Relaxed crystal structures

MgZnSi2N4 (P21), relaxed in r2SCAN:
{"group": "P2_1", "cell": {"a": 6.347, "b": 5.012, "c": 5.248, "beta": 90.03}, "sites": [["Mg", "2a", 0.6267, 0.99, 0.085], ["Zn", "2a", 0.8781, 0.9946, 0.5836], ["Si", "2a", 0.1246, -0.0019, 0.0708], ["Si", "2a", 0.3738, -0.002, 0.5727], ["N", "2a", 0.0947, 0.3435, 0.057], ["N", "2a", 0.4017, 0.3439, 0.5478], ["N", "2a", 0.6538, 0.4096, 0.1074], ["N", "2a", 0.847, 0.4017, 0.6086]]}

ZnGa2GeN4 (I-4), relaxed in r2SCAN:
{"group": "I-4", "cell": {"a": 4.484, "c": 9.016}, "sites": [["Ga", "2a", 0, 0, 0], ["Ga", "2c", 0, 0.5, 0.25], ["Ge", "2b", 0, 0, 0.5], ["Zn", "2d", 0, 0.5, 0.75], ["N", "8g", 0.25, 0.2662, 0.119]]}

ZnAl2SiN4 (I-42m), relaxed in r2SCAN:
{"group": "I-42m", "cell": {"a": 4.408, "c": 8.498}, "sites": [["Zn", "2a", 0, 0, 0], ["Si", "2b", 0, 0, 0.5], ["Al", "4d", 0, 0.5, 0.25], ["N", "8i", 0.2776, 0.2776, 0.1257]]}

ZnAl2GeN4 (I-42m), relaxed in r2SCAN:
{"group": "I-42m", "cell": {"a": 4.462, "c": 8.725}, "sites": [["Zn", "2a", 0, 0, 0], ["Ge", "2b", 0, 0, 0.5], ["Al", "4d", 0, 0.5, 0.25], ["N", "8i", 0.2666, 0.2666, 0.1307]]}

ZnAl2SiN4 (P-42m), relaxed in r2SCAN:
{"group": "P-42m", "cell": {"a": 4.384, "c": 4.283}, "sites": [["Zn", "1a", 0, 0, 0], ["Si", "1d", 0.5, 0.5, 0], ["Al", "2f", 0.5, 0, 0.5], ["N", "4n", 0.2721, 0.2721, 0.2486]]}

ZnAl2SiN4 (Pmn21), relaxed in r2SCAN:
{"group": "Pmn2_1", "cell": {"a": 6.236, "b": 5.299, "c": 5.011}, "sites": [["Al", "4b", 0.2509, 0.3305, 0], ["Zn", "2a", 0, 0.8371, -0.0002], ["Si", "2a", 0, 0.1756, 0.5021], ["N", "4b", 0.2238, 0.3343, 0.3766], ["N", "2a", 0, 0.1961, 0.8507], ["N", "2a", 0, 0.8568, 0.41]]}

ZnGa2SiN4 (I-42m), relaxed in r2SCAN:
{"group": "I-42m", "cell": {"a": 4.473, "c": 8.622}, "sites": [["Zn", "2a", 0, 0, 0], ["Si", "2b", 0, 0, 0.5], ["Ga", "4d", 0, 0.5, 0.25], ["N", "8i", 0.2771, 0.2771, 0.1204]]}

ZnAl2SiN4 (Pmc21), relaxed in r2SCAN:
{"group": "Pmc2_1", "cell": {"a": 6.236, "b": 5.282, "c": 10.038}, "sites": [["Zn", "2a", 0, 0.6584, 0], ["Si", "2b", 0.5, 0.6507, 0.0013], ["Al", "4c", 0.2495, 0.1549, 0.0017], ["Si", "2a", 0, -0.0046, 0.2512], ["Zn", "2b", 0.5, -0.0066, 0.2513], ["Al", "4c", 0.2487, 0.4951, 0.2501], ["N", "2a", 0, 0.6783, 0.2018], ["N", "2b", 0.5, 0.631, 0.1755], ["N", "4c", 0.2222, 0.1588, 0.1893], ["N", "2a", 0, 0.9857, 0.4255], ["N", "2b", 0.5, 0.0286, 0.4561], ["N", "4c", 0.2764, 0.5095, 0.4378]]}

ZnAl2SiN4 (P21), relaxed in r2SCAN:
{"group": "P2_1", "cell": {"a": 6.229, "b": 5.01, "c": 10.602, "beta": 89.23}, "sites": [["Si", "2a", 0.1223, 0, 0.0377], ["Zn", "2a", 0.6257, -0.0006, 0.0405], ["Zn", "2a", 0.8693, -0.0001, 0.7952], ["Si", "2a", 0.3649, 0.0023, 0.7896], ["Al", "2a", 0.8783, -0.0009, 0.2898], ["Al", "2a", 0.3836, -0.0009, 0.2877], ["Al", "2a", 0.127, 0.0003, 0.5412], ["Al", "2a", 0.6207, 0.0009, 0.5426], ["N", "2a", 0.0977, 0.3462, 0.0297], ["N", "2a", 0.6485, 0.4054, 0.0506], ["N", "2a", 0.8656, 0.4091, 0.8024], ["N", "2a", 0.3677, 0.3501, 0.7821], ["N", "2a", 0.8554, 0.3767, 0.2922], ["N", "2a", 0.4054, 0.377, 0.2876], ["N", "2a", 0.1229, 0.3801, 0.5392], ["N", "2a", 0.6256, 0.3807, 0.5446]]}

ZnGa2GeN4 (Pmc21), relaxed in r2SCAN:
{"group": "Pmc2_1", "cell": {"a": 6.397, "b": 5.472, "c": 10.374}, "sites": [["Zn", "2a", 0, 0.6617, 0], ["Ge", "2b", 0.5, 0.658, 0.0004], ["Ga", "4c", 0.2495, 0.1602, 0.0007], ["Ge", "2a", 0, 0.9975, 0.2504], ["Zn", "2b", 0.5, 0.9957, 0.2503], ["Ga", "4c", 0.249, 0.4971, 0.2501], ["N", "2a", 0, 0.6739, 0.1956], ["N", "2b", 0.5, 0.6457, 0.1801], ["N", "4c", 0.2338, 0.1621, 0.1884], ["N", "2a", 0, 0.9918, 0.4301], ["N", "2b", 0.5, 0.0162, 0.4473], ["N", "4c", 0.2652, 0.5049, 0.4376]]}

ZnGa2GeN4 (Pc), relaxed in r2SCAN:
{"group": "Pn", "cell": {"a": 6.339, "b": 5.521, "c": 5.189, "beta": 90.02}, "sites": [["Zn", "2a", 0, 0.8335, 0], ["Ga", "2a", 0.499, 0.8301, -0.0002], ["Ge", "2a", 0.2497, 0.3336, 0.001], ["Ga", "2a", 0.7493, 0.3384, 0.0002], ["N", "2a", 0.9922, 0.8333, 0.3938], ["N", "2a", 0.5067, 0.8169, 0.3755], ["N", "2a", 0.2417, 0.3354, 0.3601], ["N", "2a", 0.7574, 0.3505, 0.3755]]}
